Relaxed crystal structures

Cu2RuO5 (Immm), relaxed in r2SCAN:
{"group": "Immm", "cell": {"a": 3.07, "b": 3.709, "c": 15.885}, "sites": [["Cu", "4i", 0, 0, 0.198], ["Ru", "2b", 0, 0.5, 0.5], ["O", "2c", 0.5, 0.5, 0], ["O", "4i", 0, 0, 0.0775], ["O", "4j", 0.5, 0, 0.2814]]}

Cu2RuO5 (Imma), relaxed in r2SCAN:
{"group": "Imma", "cell": {"a": 6.999, "b": 5.89, "c": 9.803}, "sites": [["Ru", "4c", 0.25, 0.25, 0.25], ["Cu", "4d", 0.25, 0.25, 0.75], ["Cu", "4a", 0, 0, 0], ["O", "16j", 0.1875, 0.9913, 0.1321], ["O", "4e", 0, 0.25, 0.3109]]}

Cu2RuO5 (C2/c), relaxed in r2SCAN:
{"group": "C2/c", "cell": {"a": 9.617, "b": 5.271, "c": 7.022, "beta": 112.27}, "sites": [["Ru", "4a", 0, 0, 0], ["Cu", "8f", 0.1278, 0.4722, 0.215], ["O", "4e", 0, 0.8432, 0.25], ["O", "8f", 0.9234, 0.3331, 0.0507], ["O", "8f", 0.8083, 0.8689, 0.8593]]}

Cu2RuO5 (P-1), relaxed in r2SCAN:
{"group": "P-1", "cell": {"a": 5.572, "b": 5.525, "c": 6.98, "alpha": 108.17, "beta": 108.06, "gamma": 54.46}, "sites": [["Ru", "2i", 0.6316, 0.6237, 0.2227], ["Cu", "1a", 0, 0, 0], ["Cu", "1b", 0, 0, 0.5], ["Cu", "2i", 0.3611, 0.368, 0.2817], ["O", "2i", 0.5669, 0.26, 0.0516], ["O", "2i", 0.2073, 0.8076, 0.2523], ["O", "2i", 0.7426, 0.4349, 0.4466], ["O", "2i", 0.0061, 0.3633, 0.146], ["O", "2i", 0.6539, 0.954, 0.3424]]}

Cu2MoO5 (P-1), relaxed in r2SCAN:
{"group": "P-1", "cell": {"a": 6.096, "b": 5.886, "c": 6.796, "alpha": 104.33, "beta": 106.16, "gamma": 48.59}, "sites": [["Mo", "2i", 0.6318, 0.643, 0.2248], ["Cu", "1a", 0, 0, 0], ["Cu", "1b", 0, 0, 0.5], ["Cu", "2i", 0.354, 0.3956, 0.2722], ["O", "2i", 0.5908, 0.2583, 0.0561], ["O", "2i", 0.2005, 0.8062, 0.2552], ["O", "2i", 0.7656, 0.4299, 0.4509], ["O", "2i", -0.0236, 0.4082, 0.1456], ["O", "2i", 0.5783, 0.9782, 0.323]]}

Cu2RuO5 (Cc), relaxed in r2SCAN:
{"group": "Cc", "cell": {"a": 9.981, "b": 4.941, "c": 6.984, "beta": 108.17}, "sites": [["Ru", "4a", 0.128, 0.5036, 0.215], ["Cu", "4a", 0.8667, 0.5042, 0.2778], ["Cu", "4a", -0.0077, 0.0047, -0.0111], ["O", "4a", 0.9228, 0.345, 0.0601], ["O", "4a", -0.0036, 0.7984, 0.2429], ["O", "4a", 0.1042, 0.3209, 0.4594], ["O", "4a", 0.1874, 0.1868, 0.1457], ["O", "4a", 0.7934, 0.17, 0.3493]]}

Cu2RuO5 (C2/c), relaxed in r2SCAN:
{"group": "C2/c", "cell": {"a": 12.498, "b": 4.825, "c": 5.301, "beta": 101.79}, "sites": [["Ru", "4c", 0.25, 0.25, 0], ["Cu", "8f", 0.4415, 0.2467, 0.4353], ["O", "8f", 0.2046, 0.5704, 0.1683], ["O", "8f", 0.0993, 0.0936, 0.918], ["O", "4e", 0, 0.4409, 0.25]]}

Cu2RuO5 (P21/c), relaxed in r2SCAN:
{"group": "P2_1/c", "cell": {"a": 14.013, "b": 4.485, "c": 5.357, "beta": 105.19}, "sites": [["Cu", "2a", 0, 0, 0], ["Cu", "2d", 0.5, 0, 0.5], ["Cu", "4e", 0.369, 0.0022, 0.879], ["Ru", "4e", 0.1839, -0.0017, 0.4404], ["O", "4e", 0.0607, 0.6989, 0.8299], ["O", "4e", 0.1268, 0.2244, 0.1266], ["O", "4e", 0.2365, 0.7336, 0.2389], ["O", "4e", 0.3115, 0.2035, 0.5451], ["O", "4e", 0.4381, 0.7315, 0.6978]]}

Cu2RuO5 (P21), relaxed in r2SCAN:
{"group": "P2_1", "cell": {"a": 14.42, "b": 4.545, "c": 5.201, "beta": 87.32}, "sites": [["Ru", "2a", 0.094, 0.0111, 0.8997], ["Ru", "2a", 0.0928, 0.5, 0.3985], ["Cu", "2a", 0.2693, -0.0026, 0.2032], ["Cu", "2a", 0.2649, 0.497, 0.6933], ["Cu", "2a", 0.3859, -0.0419, 0.7322], ["Cu", "2a", 0.4942, -0.0752, 0.2457], ["O", "2a", 0.0357, 0.328, 0.0955], ["O", "2a", 0.0354, 0.1843, 0.5984], ["O", "2a", 0.1311, 0.6992, 0.69], ["O", "2a", 0.134, 0.8113, 0.1899], ["O", "2a", 0.2123, 0.1968, 0.9044], ["O", "2a", 0.2126, 0.3107, 0.4058], ["O", "2a", 0.3227, 0.7169, 0.9572], ["O", "2a", 0.3242, 0.7792, 0.4801], ["O", "2a", 0.4485, 0.1944, 0.5026], ["O", "2a", 0.446, 0.1534, 0.9827]]}

Cu2RuO5 (P-1), relaxed in r2SCAN:
{"group": "P-1", "cell": {"a": 7.381, "b": 5.134, "c": 5.607, "alpha": 98.23, "beta": 62.76, "gamma": 70.68}, "sites": [["Ru", "2i", 0.1795, 0.3964, 0.0001], ["Cu", "2i", 0.4033, 0.7947, 0.974], ["Cu", "2i", 0.1929, 0.8779, 0.5389], ["O", "2i", 0.8854, 0.432, 0.2566], ["O", "2i", 0.1111, 0.7954, 0.2428], ["O", "2i", 0.3001, 0.2028, 0.2032], ["O", "2i", 0.5068, 0.6175, 0.2154], ["O", "2i", 0.7062, 0.9919, 0.2362]]}

Cu2RuO5 (P1), relaxed in r2SCAN:
{"group": "P1", "cell": {"a": 6.964, "b": 4.742, "c": 5.252, "alpha": 89.64, "beta": 100.61, "gamma": 72.72}, "sites": [["Ru", "1a", 0.492, 0.004, 0.99], ["Ru", "1a", 0.8796, 0.8086, 0.4268], ["Cu", "1a", 0.5133, 0.4837, 0.5113], ["Cu", "1a", 0.1242, 0.1938, 0.571], ["Cu", "1a", 0.8723, 0.3115, 0.9353], ["Cu", "1a", 0.1391, 0.6748, 0.065], ["O", "1a", 0.4164, 0.3258, 0.1735], ["O", "1a", 0.5849, 0.655, 0.8511], ["O", "1a", 0.4003, 0.2268, 0.6663], ["O", "1a", 0.6086, 0.7679, 0.3552], ["O", "1a", 0.2133, 0.9743, 0.9093], ["O", "1a", 0.7835, 0.016, 0.0806], ["O", "1a", 0.1585, 0.8315, 0.4045], ["O", "1a", 0.8152, 0.1707, 0.5882], ["O", "1a", 0.0003, 0.4447, 0.2452], ["O", "1a", 0.999, 0.5568, 0.7476]]}

Cu2RuO5 (P2/m), relaxed in r2SCAN:
{"group": "P2/m", "cell": {"a": 6.049, "b": 3.053, "c": 8.829, "beta": 98.21}, "sites": [["Ru", "2m", 0.284, 0, 0.1669], ["Cu", "2n", 0.7869, 0.5, 0.1983], ["Cu", "1h", 0.5, 0.5, 0.5], ["Cu", "1c", 0, 0, 0.5], ["O", "2n", 0.3368, 0.5, 0.3107], ["O", "2n", 0.2265, 0.5, 0.0283], ["O", "2m", 0.5833, 0, 0.1667], ["O", "2m", 1.0011, 0, 0.223], ["O", "2n", 0.7893, 0.5, 0.4271]]}

Cu2RuO5 (P2/m), relaxed in r2SCAN:
{"group": "P2/m", "cell": {"a": 6.102, "b": 3.038, "c": 17.894, "beta": 99.6}, "sites": [["Ru", "2m", 0.7908, 0, 0.0948], ["Ru", "2m", 0.3687, 0, 0.2662], ["Cu", "2n", 0.2856, 0.5, 0.086], ["Cu", "2n", 0.87, 0.5, 0.2784], ["Cu", "2n", 0.5912, 0.5, 0.4315], ["Cu", "2m", 0.0854, 0, 0.4286], ["O", "2n", 0.8408, 0.5, 0.1652], ["O", "2n", 0.7429, 0.5, 0.0235], ["O", "2m", 0.4941, 0, 0.0959], ["O", "2m", 0.0798, 0, 0.0827], ["O", "2n", 0.3113, 0.5, 0.1976], ["O", "2m", 0.6671, 0, 0.2659], ["O", "2m", 0.086, 0, 0.2931], ["O", "2n", 0.4284, 0.5, 0.3368], ["O", "2n", 0.8781, 0.5, 0.3991], ["O", "2n", 0.2974, 0.5, 0.4647]]}

Cu2RuO5 (Cmmm), relaxed in r2SCAN:
{"group": "Cmmm", "cell": {"a": 12.125, "b": 10.641, "c": 2.918}, "sites": [["Ru", "4e", 0.25, 0.25, 0], ["Cu", "4h", 0.1153, 0, 0.5], ["Cu", "4j", 0, 0.2898, 0.5], ["O", "8q", 0.218, 0.1302, 0.5], ["O", "8p", 0.1028, 0.3102, 0], ["O", "4j", 0, 0.1075, 0.5]]}

Cu2RuO5 (P2/m), relaxed in r2SCAN:
{"group": "P2/m", "cell": {"a": 6.38, "b": 2.944, "c": 8.846, "beta": 100.03}, "sites": [["Cu", "2m", 0.2821, 0, 0.1766], ["Ru", "2n", 0.7807, 0.5, 0.1818], ["Cu", "1h", 0.5, 0.5, 0.5], ["Cu", "1c", 0, 0, 0.5], ["O", "2n", 0.3197, 0.5, 0.3203], ["O", "2n", 0.2183, 0.5, 0.0288], ["O", "2m", 0.579, 0, 0.1633], ["O", "2m", 0.9854, 0, 0.214], ["O", "2n", 0.8056, 0.5, 0.41]]}

Cu2RuO5 (P-1), relaxed in r2SCAN:
{"group": "P-1", "cell": {"a": 6.226, "b": 5.958, "c": 8.867, "alpha": 89.54, "beta": 99.11, "gamma": 89.71}, "sites": [["Ru", "2i", 0.2776, -0.0016, 0.173], ["Cu", "2i", 0.2748, 0.4947, 0.1705], ["Ru", "2i", 0.7758, 0.2603, 0.1896], ["Cu", "2i", 0.7808, 0.753, 0.193], ["Cu", "2i", 0.4935, 0.245, 0.5007], ["Cu", "1b", 0, 0, 0.5], ["Cu", "1g", 0, 0.5, 0.5], ["O", "2i", 0.3311, 0.2453, 0.3129], ["O", "2i", 0.3321, 0.7515, 0.3145], ["O", "2i", 0.2184, 0.2402, 0.031], ["O", "2i", 0.2223, 0.7565, 0.0275], ["O", "2i", 0.5791, 0.0075, 0.1648], ["O", "2i", 0.5796, 0.502, 0.1613], ["O", "2i", 0.9864, 0.0073, 0.2184], ["O", "2i", 0.9833, 0.499, 0.2219], ["O", "2i", 0.7849, 0.248, 0.418], ["O", "2i", 0.7966, 0.7515, 0.427]]}

Cu2RuO5 (P2/m), relaxed in HSE06:
{"group": "P2/m", "cell": {"a": 6.044, "b": 3.091, "c": 8.753, "beta": 98.29}, "sites": [["Ru", "2m", 0.2836, 0, 0.1643], ["Cu", "2n", 0.7857, 0.5, 0.2006], ["Cu", "1h", 0.5, 0.5, 0.5], ["Cu", "1c", 0, 0, 0.5], ["O", "2n", 0.3366, 0.5, 0.308], ["O", "2n", 0.2309, 0.5, 0.0249], ["O", "2m", 0.5776, 0, 0.1711], ["O", "2m", 0.0074, 0, 0.2183], ["O", "2n", 0.7892, 0.5, 0.4258]]}

Cu2RuO5 (P1), relaxed in HSE06:
{"group": "P1", "cell": {"a": 7.092, "b": 4.785, "c": 5.262, "alpha": 88.7, "beta": 101.93, "gamma": 74.99}, "sites": [["Ru", "1a", 0.492, 0.004, 0.99], ["Ru", "1a", 0.8856, 0.8051, 0.4225], ["Cu", "1a", 0.5197, 0.4807, 0.5158], ["Cu", "1a", 0.1202, 0.2009, 0.5783], ["Cu", "1a", 0.8807, 0.3062, 0.9387], ["Cu", "1a", 0.1317, 0.6901, 0.0674], ["O", "1a", 0.4477, 0.2918, 0.1856], ["O", "1a", 0.585, 0.6786, 0.8597], ["O", "1a", 0.3952, 0.2348, 0.6707], ["O", "1a", 0.6215, 0.7554, 0.3592], ["O", "1a", 0.2244, 0.9744, 0.9126], ["O", "1a", 0.7851, 0.0178, 0.085], ["O", "1a", 0.1499, 0.8482, 0.406], ["O", "1a", 0.8421, 0.1509, 0.5933], ["O", "1a", 0.0025, 0.4526, 0.2502], ["O", "1a", 1.0038, 0.5542, 0.7491]]}

Cu2RuO5 (C2/c), relaxed in r2SCAN:
{"group": "C2/c", "cell": {"a": 5.423, "b": 13.91, "c": 5.303, "beta": 120.84}, "sites": [["Cu", "8f", 0.2038, 0.0739, 0.102], ["Ru", "4e", 0, 0.3056, 0.25], ["O", "4e", 0, 0.0022, 0.25], ["O", "8f", 0.0076, 0.3902, 0.9893], ["O", "8f", 0.0777, 0.1996, 0.5261]]}
